Relaxed point defects in Zn2SiO5 (Imm2)

Each is one defect in a periodic cell, named by the atoms that it adds and removes. Nearby atoms may have rearranged, and its site needn't be the most stable one. Unless it was free, the lattice is the bulk crystal's, which may come from another functional.

Zn in place of one Si atom (O50Si9Zn21, charge -4, atomic moments summing to 1.8 μB), loosely relaxed in r2SCAN:
80
Lattice="-3.843 -5.5627 -7.6175 -3.843 5.5627 -7.6175 7.686 0 -10.1567" pbc="T T T"
O 0.042 -0.29 -23.826
O -0.027 -1.655 -21.375
O -0.016 1.338 -20.925
O -2.702 0.049 -20.424
Zn 1.634 -1.742 -20.337
O 2.55 -0.045 -20.265
Zn 1.686 1.722 -20.22
O -3.899 -0.01 -19.612
O 1.256 -2.276 -18.492
O -1.38 -2.119 -18.43
O 0.059 0.029 -18.308
O -1.375 2.214 -18.313
O 1.317 2.292 -18.349
Si -0.004 -1.516 -17.826
Si -0.001 1.562 -17.771
Zn 2.2 -3.826 -17.695
Zn 2.206 3.897 -17.699
O 0.005 -1.567 -16.205
O -0.015 1.56 -16.143
O 2.506 -3.235 -15.967
O 2.539 3.13 -15.926
O -4.99 -0.012 -15.569
O -2.629 0.024 -15.493
O 2.682 -0.028 -15.354
Si 3.861 3.905 -15.39
Zn -1.694 -1.7 -15.27
Zn -1.747 1.776 -15.261
Zn 3.96 -4.189 -15.193
Zn 1.722 -1.77 -15.201
Zn 1.668 1.631 -15.155
O -3.842 -0.016 -14.672
O 3.875 -0.019 -14.52
O -1.33 -2.167 -13.419
O -1.349 2.268 -13.422
O 1.296 2.282 -13.37
O 1.313 -2.176 -13.337
O -0.022 0.054 -13.136
Zn -2.12 -3.771 -12.698
Si -0.021 -1.513 -12.682
Si -0.036 1.623 -12.696
Zn -2.174 3.864 -12.717
Zn 2.149 3.904 -12.703
Zn 2.156 -3.769 -12.614
O -0.046 -1.827 -11.115
O -0.034 1.947 -11.131
O -2.538 -3.31 -10.855
O 2.286 0.045 -10.884
O -2.345 0.072 -10.895
O -2.548 3.368 -10.877
O -5.195 -3.362 -10.832
O -5.223 3.366 -10.79
O 5.158 0.015 -10.34
Si -3.842 -4.012 -10.214
Zn -1.832 -1.553 -10.174
Zn 1.745 -1.576 -10.194
Zn -1.775 1.668 -10.17
Zn 1.75 1.679 -10.231
Si -3.864 4.031 -10.226
O 4.044 -0.039 -9.462
O -3.976 -0.22 -9.325
O -3.806 -3.948 -8.609
O -3.819 3.921 -8.62
O -1.361 -2.158 -8.329
O 1.313 -2.156 -8.309
O -0.029 0.063 -8.282
O -1.335 2.296 -8.319
O 1.341 2.253 -8.342
Si -0.033 -1.467 -7.722
Si -0.004 1.592 -7.733
Zn -2.136 -3.828 -7.575
Zn -2.175 3.913 -7.55
O 0.001 -1.445 -6.097
O 0.032 1.626 -6.103
O -2.052 -3.536 -5.735
O -2.465 3.158 -5.749
O 2.621 0.036 -5.275
O -2.639 -0.09 -5.242
Zn -1.708 -1.84 -5.103
Zn -1.642 1.589 -5.065
O -0.024 0.013 -3.14

Zn in place of one Si atom (O50Si9Zn21, charge -1, atomic moments summing to 0.9 μB), loosely relaxed in r2SCAN:
80
Lattice="-3.843 -5.5627 -7.6175 -3.843 5.5627 -7.6175 7.686 0 -10.1567" pbc="T T T"
O 0.043 -0.267 -23.863
O 0.013 -1.579 -21.385
O -0.024 1.396 -20.986
O -2.684 0.019 -20.452
Zn 1.68 -1.685 -20.365
Zn 1.665 1.772 -20.244
O -3.869 -0.045 -19.626
O -1.324 -2.174 -18.478
O 1.331 -2.21 -18.499
O 1.311 2.294 -18.373
O 0.032 0.035 -18.347
O -1.375 2.227 -18.346
Zn 2.175 -3.837 -17.776
Si 0.02 -1.509 -17.849
Si -0.005 1.561 -17.784
Zn 2.184 3.918 -17.707
O 0.011 -1.592 -16.227
O -0.02 1.565 -16.158
O 2.333 -3.379 -15.947
O 2.478 3.206 -15.898
O -4.981 -0.023 -15.539
O 2.668 -0.05 -15.377
O 5.015 -0.053 -15.405
O -2.629 0.013 -15.442
Si 3.847 3.927 -15.402
Zn -1.684 -1.706 -15.254
Zn 3.86 -4.21 -15.229
Zn 1.713 -1.773 -15.215
Zn 1.678 1.637 -15.185
Zn -1.734 1.757 -15.235
O -3.84 -0.03 -14.632
O 3.851 -0.022 -14.536
O -1.32 -2.196 -13.381
O -1.341 2.243 -13.37
O 1.345 -2.182 -13.323
O -0.012 0.032 -13.296
O 1.332 2.241 -13.337
Zn -2.113 -3.834 -12.712
Si 0 -1.499 -12.743
Si -0.012 1.564 -12.739
Zn -2.154 3.874 -12.715
Zn 2.18 3.897 -12.748
Zn 2.128 -3.821 -12.623
O -0.011 -1.553 -11.123
O -0.024 1.62 -11.12
O -2.495 -3.327 -10.855
O -2.541 3.338 -10.875
O -5.159 -3.325 -10.84
O 2.642 0.042 -10.401
O 5.006 0.021 -10.433
O -5.018 0.038 -10.297
O -2.659 0.019 -10.345
Si -3.825 -4.014 -10.231
Zn 1.707 1.77 -10.186
Si -3.858 4.036 -10.236
Zn -1.711 -1.701 -10.15
Zn 1.703 -1.669 -10.145
Zn -1.728 1.752 -10.129
O 3.843 0.034 -9.562
O -3.838 -0.017 -9.471
O -3.818 -3.949 -8.617
O -3.845 3.935 -8.629
O -1.31 -2.217 -8.315
O 1.35 -2.149 -8.269
O -0.036 0.042 -8.273
O 1.352 2.229 -8.307
O -1.314 2.289 -8.297
Si -0.01 -1.482 -7.688
Si 0.002 1.568 -7.695
Zn -2.122 -3.888 -7.619
Zn -2.191 3.904 -7.563
O -0.001 -1.488 -6.069
O 0.028 1.591 -6.073
O -2.31 -3.359 -5.824
O -2.51 3.152 -5.777
O 2.654 0.008 -5.286
Zn -1.712 -1.761 -5.095
Zn -1.659 1.617 -5.053
O -1.364 -2.19 -3.214
O 0.011 0.013 -3.159

Zn in place of one Si atom (O50Si9Zn21, charge -3, atomic moments summing to 0.9 μB), loosely relaxed in r2SCAN:
80
Lattice="-3.843 -5.5627 -7.6175 -3.843 5.5627 -7.6175 7.686 0 -10.1567" pbc="T T T"
O -0.002 -0.305 -23.874
O -0.004 -1.647 -21.395
O 0.007 1.328 -20.954
O -2.701 0.043 -20.452
Zn 1.661 -1.714 -20.354
O 2.569 -0.012 -20.239
Zn 1.687 1.751 -20.23
O -3.891 -0.022 -19.627
O 1.283 -2.261 -18.497
O -1.346 -2.12 -18.47
O 1.305 2.329 -18.358
O 0.075 0.041 -18.317
O -1.37 2.213 -18.346
Si 0.019 -1.502 -17.836
Si 0.005 1.572 -17.78
Zn 2.182 -3.851 -17.72
Zn 2.195 3.944 -17.699
O -0.001 -1.558 -16.216
O -0.024 1.582 -16.151
O 2.291 -3.42 -15.917
O 2.497 3.148 -15.921
O -4.99 -0.022 -15.567
O -2.631 0.025 -15.463
O 2.663 -0.068 -15.364
O 5.026 -0.083 -15.389
Si 3.847 3.9 -15.413
Zn 3.899 -4.203 -15.23
Zn 1.728 -1.816 -15.227
Zn -1.669 -1.672 -15.227
Zn 1.676 1.61 -15.175
Zn -1.735 1.76 -15.217
O -3.857 -0.023 -14.656
O 3.852 -0.033 -14.519
O -1.293 -2.192 -13.384
O -1.316 2.282 -13.381
O 1.339 2.254 -13.357
O 1.36 -2.159 -13.318
O 0.01 0.05 -13.228
Zn 2.166 3.917 -12.752
Zn -2.131 -3.789 -12.685
Zn 2.173 -3.796 -12.662
Si 0.013 -1.496 -12.702
Si -0.005 1.596 -12.711
Zn -2.185 3.874 -12.703
O 0.018 -1.653 -11.104
O 0.036 1.765 -11.115
O -2.352 0.067 -10.968
O -2.519 3.366 -10.854
O -5.172 -3.343 -10.843
O -2.507 -3.306 -10.833
O -5.201 3.373 -10.81
O 4.986 0.012 -10.453
O 2.618 0.044 -10.366
Si -3.829 -4.008 -10.22
Zn -1.866 -1.52 -10.17
Zn -1.81 1.632 -10.17
Zn 1.721 1.799 -10.178
Si -3.85 4.04 -10.234
Zn 1.687 -1.69 -10.144
O 3.84 0.032 -9.552
O -3.952 -0.161 -9.311
O -3.831 -3.957 -8.611
O -3.843 3.945 -8.626
O -1.339 -2.158 -8.355
O 1.33 -2.163 -8.266
O 0.008 0.061 -8.278
O -1.319 2.278 -8.341
O 1.357 2.271 -8.299
Si -0.03 -1.468 -7.706
Si 0.003 1.589 -7.716
Zn -2.13 -3.837 -7.612
Zn -2.184 3.893 -7.583
O -0.012 -1.457 -6.085
O 0.021 1.624 -6.09
O -2.16 -3.483 -5.784
O -2.493 3.141 -5.785
O 2.625 0.031 -5.281
Zn -1.728 -1.831 -5.102
Zn -1.662 1.593 -5.057
O 0.004 0.02 -3.16

Zn in place of one O atom (O49Si10Zn21, charge +2), relaxed in r2SCAN:
80
Lattice="-3.843 -5.5627 -7.6175 -3.843 5.5627 -7.6175 7.686 0 -10.1567" pbc="T T T"
O -0.047 0.011 -23.43
O -0.009 -1.587 -21.265
O 0.114 1.517 -21.21
O -2.643 0.038 -20.497
Zn 1.853 1.696 -20.314
Zn 1.362 -2.193 -20.123
O -3.834 0.072 -19.655
O -1.198 2.269 -18.45
O -1.315 -2.241 -18.421
O 1.485 2.102 -18.443
O 1.325 -2.293 -18.264
O 0.018 -0.032 -18.33
Si 0.091 1.516 -17.823
Zn 2.201 3.781 -17.765
Si -0.029 -1.54 -17.726
Zn 2.157 -3.946 -17.598
O 0.078 1.634 -16.2
O -0.046 -1.564 -16.111
O 2.873 3.137 -15.998
O 2.579 -3.296 -15.796
O 2.671 -0.026 -15.365
O -5.062 0.05 -15.254
Si 3.951 4.066 -15.261
Si 3.893 -4.029 -15.214
Zn 1.774 1.718 -15.19
Zn -1.634 1.764 -15.229
Zn -1.726 -1.748 -15.147
Zn 1.676 -1.706 -15.134
O -2.68 0.018 -15.122
O 3.866 -0.022 -14.552
O -3.891 0.171 -14.361
O -1.31 2.236 -13.36
O 1.256 -2.271 -13.303
O -1.429 -2.138 -13.261
O 0.035 0.006 -13.3
O 1.354 2.238 -13.348
Zn -2.118 -3.849 -12.659
Zn 2.193 -3.835 -12.651
Si -0.037 -1.505 -12.688
Si 0.016 1.534 -12.738
Zn -2.102 3.88 -12.722
Zn -4.6 -0.672 -12.584
Zn 2.061 3.881 -12.624
O -0.043 -1.531 -11.066
O -0.012 1.579 -11.114
O -4.347 0.06 -10.854
O -2.557 -3.277 -10.816
O -5.105 3.334 -10.841
O -2.438 3.413 -10.829
O -2.84 0.06 -10.651
O 2.696 -0.021 -10.322
Si -3.852 -4.021 -10.201
Zn 1.706 -1.73 -10.161
Zn -1.802 -1.612 -10.154
O 5.063 -0.082 -10.242
Zn -1.773 1.704 -10.222
Si -3.792 4.069 -10.236
Zn 1.708 1.678 -10.145
O 3.84 -0.081 -9.428
O -3.892 -3.961 -8.581
O -3.798 4.02 -8.609
O 1.26 -2.291 -8.33
O -1.418 -2.11 -8.28
O -1.416 2.144 -8.292
O 1.266 2.295 -8.326
O 0.061 0.013 -8.231
Si -0.014 -1.523 -7.69
Si -0.018 1.54 -7.699
Zn -2.096 3.834 -7.723
Zn -2.196 -3.741 -7.621
O 0.011 -1.577 -6.067
O 0 1.68 -6.072
O -2.421 -3.424 -5.686
O -2.168 3.652 -5.589
O -2.664 -0.015 -5.31
O 2.683 0.039 -5.297
Zn -1.679 -1.716 -5.078
Zn -1.68 1.632 -5.106
O -1.345 2.206 -3.258
O 0.005 0.032 -3.178

Zn in place of one O atom (O49Si10Zn21, charge -2), loosely relaxed in r2SCAN:
80
Lattice="-3.843 -5.5627 -7.6175 -3.843 5.5627 -7.6175 7.686 0 -10.1567" pbc="T T T"
O -0.002 -0.007 -23.369
O -0.085 -1.699 -21.257
O -0.077 1.694 -21.265
O -2.698 0 -20.467
Zn 1.688 -1.641 -20.302
Zn 1.695 1.632 -20.309
O -3.898 0.013 -19.63
O 1.371 -2.205 -18.462
O -1.266 2.245 -18.453
O 1.379 2.195 -18.468
O -1.278 -2.245 -18.446
O 0.07 -0.003 -18.33
Zn 2.163 -3.831 -17.795
Si 0.028 -1.54 -17.789
Si 0.036 1.535 -17.792
Zn 2.159 3.823 -17.793
O 0.072 -1.729 -16.197
O -2.245 0.014 -16.242
O 0.08 1.729 -16.2
O 2.551 -3.346 -15.948
O 2.546 3.341 -15.944
O 5.032 -0.013 -15.357
Zn -1.857 -1.49 -15.278
O 2.672 -0.006 -15.347
Zn -1.837 1.515 -15.28
Si 3.845 -4.025 -15.249
Zn 1.717 -1.751 -15.224
Zn 1.722 1.741 -15.218
Si 3.842 4.014 -15.241
O -5.078 -0.026 -14.782
O 3.846 -0.016 -14.491
O -3.861 -0.055 -13.923
O 1.293 -2.267 -13.391
O -1.379 -2.148 -13.391
O -1.369 2.151 -13.389
O 1.301 2.255 -13.385
O 0.075 -0.002 -13.254
Si -0.01 -1.544 -12.753
Zn -2.135 -3.799 -12.73
Si -0.005 1.537 -12.749
Zn -2.124 3.801 -12.723
Zn 2.106 -3.848 -12.64
Zn 2.096 3.844 -12.634
Zn -3.931 -0.028 -12.038
O 0.054 -1.682 -11.137
O 0.055 1.669 -11.133
O -2.489 -3.334 -10.839
O -5.358 -0.008 -10.813
O -2.447 -0.012 -10.808
O -5.139 3.332 -10.756
O -2.476 3.324 -10.835
O -5.151 -3.349 -10.743
O 5.053 -0.003 -10.384
O 2.672 0.002 -10.307
Si -3.79 -4.032 -10.175
Zn -1.706 -1.639 -10.178
Zn -1.708 1.616 -10.183
Si -3.785 4.017 -10.177
Zn 1.728 -1.753 -10.105
Zn 1.723 1.753 -10.09
O 3.883 -0.004 -9.493
O -3.755 -3.986 -8.553
O -3.762 3.968 -8.555
O -1.327 -2.231 -8.3
O -1.344 2.203 -8.3
O 1.356 -2.21 -8.233
O -0.017 -0.005 -8.208
O 1.339 2.224 -8.224
Si 0.003 -1.543 -7.662
Si -0.006 1.533 -7.661
Zn -2.04 -3.875 -7.525
Zn -2.061 3.834 -7.519
O -0.027 -1.595 -6.034
O -0.039 1.581 -6.033
O -2.493 -3.33 -5.673
O -2.501 3.306 -5.66
O 2.62 0.003 -5.274
Zn -1.694 -1.721 -4.986
Zn -1.7 1.695 -4.974
O 0.031 -0.007 -3.106

Zn in place of one O atom (O49Si10Zn21, charge -4), loosely relaxed in r2SCAN:
80
Lattice="-3.843 -5.5627 -7.6175 -3.843 5.5627 -7.6175 7.686 0 -10.1567" pbc="T T T"
O -0.005 0.194 -23.337
O -0.017 -1.508 -21.234
O 0.04 1.658 -21.112
O -2.696 0.016 -20.456
Zn 1.721 -1.558 -20.274
Zn 1.866 1.925 -20.184
O -3.94 -0.03 -19.668
O -1.299 -2.198 -18.386
O 1.363 -2.182 -18.39
O -1.358 2.192 -18.351
O 1.302 2.275 -18.295
O 0.001 0.011 -18.222
Si 0.036 -1.539 -17.738
Si -0.011 1.554 -17.714
Zn 2.147 3.939 -17.716
Zn 2.304 -3.75 -17.629
O 0.024 -1.678 -16.125
O -0.026 1.642 -16.098
O 2.749 -3.142 -15.841
O 2.417 3.581 -15.781
O 2.623 0.13 -15.465
O 5.005 -0.058 -15.379
Zn 1.784 -1.631 -15.165
Zn 1.727 1.871 -15.199
Si 3.852 4.199 -15.247
Si 4.118 -3.826 -15.134
Zn -1.726 -1.703 -15.105
Zn -1.765 1.582 -15.103
O -2.453 -0.07 -14.579
O 3.83 0.039 -14.572
O -5.125 0.181 -14.401
O -1.153 -2.358 -13.308
O 1.458 -2.166 -13.305
O 1.423 2.211 -13.292
O -1.199 2.305 -13.334
O 0.118 0.001 -13.194
Zn -3.69 0.086 -13.006
Zn -2.197 -3.875 -12.687
Si 0.091 -1.541 -12.672
Si 0.063 1.545 -12.673
Zn -2.265 3.812 -12.716
Zn 2.177 -3.846 -12.642
Zn 2.157 3.879 -12.647
O -5.212 0.18 -11.736
O -2.357 0.029 -11.219
O 0.104 -1.656 -11.064
O 0.08 1.667 -11.067
O -5.254 -3.19 -10.878
O -2.604 -3.228 -10.908
O -2.599 3.261 -10.935
Si -3.934 -3.937 -10.285
Zn -1.818 -1.521 -10.299
Zn -1.862 1.607 -10.271
O 2.676 0.014 -10.197
O -5.068 0.134 -10.218
O 5.039 0.131 -10.205
Zn 1.713 1.752 -10.07
Zn 1.722 -1.726 -10.02
Si -3.53 4.316 -10.035
O -2.103 5.18 -9.42
O 3.868 0.107 -9.342
O -3.888 -3.831 -8.67
O -1.369 -2.33 -8.474
O -3.91 3.866 -8.469
O -1.388 2.179 -8.359
Zn -1.898 -4.344 -8.254
O 1.286 -2.311 -8.203
O 1.303 2.199 -8.215
O -0.044 -0.073 -8.144
Si -0.124 -1.653 -7.686
Si -0.088 1.507 -7.687
Zn -2.011 4.125 -7.653
O -0.168 -1.773 -6.068
O -0.076 1.627 -6.062
O -2.649 3.333 -5.769
O 2.604 -0.028 -5.353
Zn -1.825 1.721 -5.082
Zn -1.824 -2.151 -4.923
O -0.191 0.132 -3.281
O -1.21 -2.035 -3.057

Zn in place of one O atom (O49Si10Zn21, charge +1, atomic moments summing to 0.8 μB), loosely relaxed in r2SCAN:
80
Lattice="-3.843 -5.5627 -7.6175 -3.843 5.5627 -7.6175 7.686 0 -10.1567" pbc="T T T"
O 0.04 -0.008 -23.346
O -0.057 -1.697 -21.25
O -0.057 1.682 -21.249
O -2.661 -0.004 -20.459
Zn 1.754 -1.633 -20.33
Zn 1.76 1.619 -20.341
O -3.852 0.004 -19.62
O 1.383 -2.187 -18.482
O 1.394 2.17 -18.488
O -1.302 -2.242 -18.418
O 0.003 -0.005 -18.424
O -1.291 2.236 -18.423
Si 0.036 -1.529 -17.853
Si 0.045 1.52 -17.856
Zn 2.138 -3.835 -17.813
Zn 2.141 3.822 -17.819
O 0.056 -1.572 -16.23
O 0.066 1.567 -16.232
O 2.568 -3.299 -15.962
O 2.578 3.277 -15.971
O -2.614 -0.002 -15.371
O 2.715 -0.013 -15.413
Zn -1.601 1.777 -15.25
Si 3.809 -4.001 -15.229
Zn -1.607 -1.776 -15.241
Zn 1.727 -1.703 -15.208
Zn 1.741 1.683 -15.21
Si 3.806 3.988 -15.229
O -5.024 -0.005 -14.73
O 3.885 -0.017 -14.547
O -3.501 0.057 -14.295
O 1.308 -2.239 -13.379
O -1.346 2.191 -13.353
O 1.322 2.223 -13.379
O -1.361 -2.191 -13.345
O 0.012 -0.005 -13.295
Zn -5.326 -0.036 -12.761
Zn -2.107 -3.85 -12.674
Si -0.003 -1.534 -12.739
Si 0.006 1.525 -12.742
Zn -2.101 3.846 -12.679
Zn 2.103 -3.839 -12.64
Zn 2.102 3.832 -12.637
O 0.017 -1.606 -11.121
O 0.023 1.595 -11.123
O -5.185 -0.011 -10.925
O -5.142 -3.333 -10.786
O -2.47 -3.348 -10.805
O -5.13 3.317 -10.786
O -2.458 3.343 -10.806
O 2.706 -0.007 -10.371
O 5.07 -0.008 -10.349
Si -3.806 -4.041 -10.2
Zn 1.729 -1.704 -10.155
Si -3.797 4.031 -10.203
Zn -1.707 -1.702 -10.138
Zn -1.704 1.689 -10.145
Zn 1.731 1.69 -10.145
O -2.564 -0.005 -9.944
O 3.878 -0.012 -9.501
O -3.794 -4.012 -8.571
O -3.788 4.002 -8.573
O -1.268 -2.265 -8.285
O 1.388 -2.191 -8.276
O -1.268 2.248 -8.288
O 1.39 2.182 -8.267
O -0.013 -0.007 -8.191
Si 0.041 -1.541 -7.653
Si 0.043 1.526 -7.652
Zn -2.143 -3.792 -7.591
Zn -2.139 3.774 -7.597
O 0.017 -1.63 -6.033
O 0.01 1.62 -6.032
O -2.429 -3.454 -5.643
O -2.417 3.455 -5.636
O -2.616 -0.012 -5.252
O 2.671 0 -5.268
Zn -1.663 -1.722 -5.017
Zn -1.669 1.697 -5.014
O 0.031 -0.005 -3.152

Zn in place of one O atom (O49Si10Zn21, charge -1, atomic moments summing to 0.9 μB), loosely relaxed in r2SCAN:
80
Lattice="-3.843 -5.5627 -7.6175 -3.843 5.5627 -7.6175 7.686 0 -10.1567" pbc="T T T"
O -0.034 -0.007 -23.386
O -0.085 -1.694 -21.269
O -0.086 1.684 -21.27
O -2.689 -0.006 -20.436
Zn 1.697 -1.646 -20.347
Zn 1.698 1.638 -20.347
O -3.89 -0.003 -19.611
O 1.378 -2.197 -18.478
O 1.38 2.188 -18.479
O -1.292 -2.239 -18.432
O 0.015 -0.005 -18.361
O -1.29 2.229 -18.436
Zn 2.164 -3.834 -17.802
Si 0.04 -1.543 -17.828
Si 0.041 1.533 -17.83
Zn 2.161 3.827 -17.8
O 0.048 -1.645 -16.216
O 0.051 1.636 -16.218
O 2.518 -3.345 -15.948
O 2.512 3.336 -15.945
O -2.499 0.002 -15.653
O 2.672 -0.006 -15.395
O 5.031 -0.007 -15.396
Si 3.821 -4.028 -15.257
Si 3.819 4.014 -15.257
Zn 1.724 -1.738 -15.227
Zn -1.711 -1.646 -15.226
Zn -1.705 1.646 -15.229
Zn 1.723 1.726 -15.224
O -5.161 -0.014 -14.758
O 3.845 -0.008 -14.535
O -3.949 -0.034 -13.985
O 1.315 -2.245 -13.392
O 1.318 2.236 -13.389
O -1.345 -2.187 -13.345
O 0.054 -0.004 -13.255
O -1.341 2.181 -13.346
Zn -2.132 -3.83 -12.696
Zn 2.1 -3.844 -12.651
Si 0.015 -1.541 -12.73
Si 0.016 1.532 -12.729
Zn -2.134 3.821 -12.696
Zn 2.104 3.834 -12.647
Zn -3.893 0.001 -12.044
O 0.082 -1.673 -11.12
O 0.083 1.663 -11.119
O -5.345 -0.004 -10.854
O -2.394 -0.003 -10.868
O -5.148 -3.345 -10.775
O -2.483 -3.328 -10.827
O -5.149 3.335 -10.781
O -2.483 3.318 -10.826
O 5.064 -0.003 -10.39
O 2.698 -0.004 -10.315
Si -3.797 -4.031 -10.191
Zn -1.69 -1.633 -10.189
Zn -1.687 1.624 -10.187
Si -3.799 4.019 -10.193
Zn 1.748 -1.729 -10.107
Zn 1.746 1.719 -10.1
O 3.905 -0.001 -9.495
O -3.776 -3.983 -8.569
O -3.782 3.969 -8.571
O -1.309 -2.23 -8.318
O -1.311 2.214 -8.314
O 1.373 -2.21 -8.24
O 0.005 -0.005 -8.207
O 1.37 2.205 -8.234
Si 0.014 -1.544 -7.666
Si 0.013 1.532 -7.662
Zn -2.09 -3.829 -7.543
Zn -2.101 3.806 -7.542
O -0.021 -1.612 -6.041
O -0.021 1.596 -6.037
O -2.523 -3.325 -5.687
O -2.528 3.304 -5.685
O 2.636 -0.005 -5.267
Zn -1.708 -1.718 -5.012
Zn -1.706 1.701 -5.005
O 0.034 -0.005 -3.125

Zn in place of one O atom (O49Si10Zn21, charge -3, atomic moments summing to 0.9 μB), loosely relaxed in r2SCAN:
80
Lattice="-3.843 -5.5627 -7.6175 -3.843 5.5627 -7.6175 7.686 0 -10.1567" pbc="T T T"
O -0.091 -0.007 -23.475
O 0.034 1.661 -21.35
O 0.025 -1.664 -21.346
O -2.412 0.001 -20.387
Zn 1.723 -1.69 -20.327
Zn 1.73 1.687 -20.323
O -3.544 0.009 -19.536
O -1.249 -2.296 -18.461
O -1.247 2.293 -18.464
O 1.377 -2.139 -18.405
O 1.378 2.136 -18.404
O -0.062 -0.002 -18.338
Zn 2.156 -3.824 -17.786
Si 0 -1.53 -17.791
Si 0.001 1.527 -17.792
Zn 2.154 3.822 -17.783
O -0.067 -1.59 -16.173
O -0.069 1.586 -16.173
O 2.438 -3.359 -15.899
O -5.197 -0.001 -15.852
O 2.429 3.359 -15.896
O 2.613 0 -15.473
O 4.987 -0.005 -15.42
Si 3.822 -4.03 -15.348
Si 3.821 4.015 -15.345
Zn 1.655 -1.722 -15.228
Zn 1.652 1.721 -15.226
Zn -1.817 -1.606 -15.06
Zn -1.818 1.604 -15.06
O 3.795 0.008 -14.591
O -2.586 -0.001 -14.428
O 1.393 -2.196 -13.365
O 1.386 2.196 -13.364
O -1.262 -2.251 -13.251
O 0.114 -0.001 -13.167
O -1.266 2.247 -13.249
Zn -2.043 -3.98 -12.68
Zn 2.204 -3.799 -12.7
Si 0.068 -1.551 -12.667
Si 0.064 1.548 -12.665
Zn 2.197 3.798 -12.694
Zn -2.045 3.977 -12.681
Zn -3.201 0.003 -12.627
O -5.044 -0.009 -11.981
O 0.134 -1.693 -11.066
O 0.132 1.69 -11.064
O -2.248 0 -10.96
O -2.561 -3.312 -10.885
O -2.561 3.309 -10.884
O -5.077 -0.003 -10.467
O 5.045 0 -10.344
Si -3.868 -4.014 -10.244
Zn -1.711 -1.657 -10.215
O 2.689 -0.001 -10.213
Zn -1.713 1.656 -10.214
Si -3.869 4.013 -10.246
Zn 1.751 -1.735 -10.028
Zn 1.748 1.731 -10.026
O 3.91 0.001 -9.418
O -3.901 -3.857 -8.64
O -3.906 3.858 -8.642
O -1.374 -2.146 -8.339
O -1.374 2.142 -8.335
O 1.295 -2.327 -8.235
O 1.295 2.326 -8.234
O 0.105 -0.002 -8.149
Zn -2.038 -3.96 -7.721
Si -0.022 -1.557 -7.652
Si -0.02 1.553 -7.653
Zn -2.042 3.957 -7.729
O -0.068 -1.711 -6.047
O -0.067 1.711 -6.048
O -2.621 -3.298 -5.897
O -2.622 3.281 -5.906
O 2.398 -0.001 -5.776
Zn -1.754 -1.766 -5.111
Zn -1.752 1.754 -5.109
O -1.394 -2.209 -3.238
O -1.389 2.209 -3.241
O -0.047 0 -3.129

Si in place of one Zn atom (O50Si11Zn19, charge +2), loosely relaxed in r2SCAN:
80
Lattice="-3.843 -5.5627 -7.6175 -3.843 5.5627 -7.6175 7.686 0 -10.1567" pbc="T T T"
O 0.01 -0.011 -23.499
O 0.104 1.701 -21.412
O 0.008 -1.551 -21.265
O -2.618 0.015 -20.555
Zn 1.693 -1.679 -20.266
Zn 1.761 1.702 -20.317
O -3.795 0.047 -19.698
O -1.29 2.222 -18.508
O 1.375 2.186 -18.47
O -1.376 -2.224 -18.438
O 1.303 -2.236 -18.42
O -0.004 -0.014 -18.42
Si 0.024 1.519 -17.869
Zn 1.969 -3.888 -17.754
Si -0.046 -1.529 -17.831
Zn 2.165 3.791 -17.75
O -0.067 -1.571 -16.207
O 0.019 1.586 -16.245
O 2.521 -3.314 -15.984
O 2.566 3.31 -15.9
O 2.683 -0.012 -15.462
Si 3.823 -4.041 -15.384
O -5.27 0.326 -15.393
Zn 1.675 -1.688 -15.268
O -2.775 0.056 -15.298
Si 3.867 4.03 -15.265
Zn -1.761 -1.802 -15.243
Zn 1.723 1.696 -15.23
Zn -1.63 1.769 -15.249
O 3.831 -0.029 -14.573
O -3.873 0.249 -14.503
O 1.303 -2.256 -13.434
O -1.382 -2.195 -13.365
O 0.011 -0.013 -13.355
O -1.327 2.203 -13.377
O 1.34 2.206 -13.374
Zn 2.195 -3.832 -12.759
Si -0.002 -1.541 -12.798
Si 0.011 1.506 -12.764
Zn -2.103 -3.881 -12.743
Zn -2.074 3.841 -12.676
Zn 2.12 3.839 -12.694
O 0.027 -1.599 -11.17
O 0 1.539 -11.14
O -5.112 3.328 -10.854
O -2.42 -3.345 -10.835
O -2.45 3.375 -10.808
O -5.104 -3.318 -10.69
O 5.051 -0.065 -10.414
O -4.983 -0.012 -10.355
O 2.684 -0.012 -10.359
Zn -1.698 -1.65 -10.317
O -2.63 0.024 -10.264
Si -3.738 -4.01 -10.199
Zn 1.743 -1.731 -10.213
Zn 1.699 1.691 -10.16
Si -3.797 4.03 -10.197
Zn -1.665 1.747 -10.124
O 3.866 -0.025 -9.527
O -3.837 -0.026 -9.45
O -3.82 3.971 -8.579
O -3.576 -3.901 -8.514
O 1.291 -2.235 -8.346
O 1.324 2.078 -8.255
O -1.31 2.283 -8.256
O -1.34 -2.482 -8.202
O -0.23 -0.088 -8.182
Si -2.191 -3.752 -7.628
Si -0.005 -1.601 -7.644
Si -0.052 1.464 -7.637
Zn -2.16 3.87 -7.562
O -2.529 -3.374 -6.057
O 0.009 -1.691 -6.036
O -0.025 1.51 -6.012
O -2.436 3.395 -5.689
O -2.644 0.021 -5.251
O 2.698 -0.009 -5.315
Zn -1.658 -1.635 -5.023
Zn -1.694 1.748 -4.974
O 0.026 0.022 -3.067
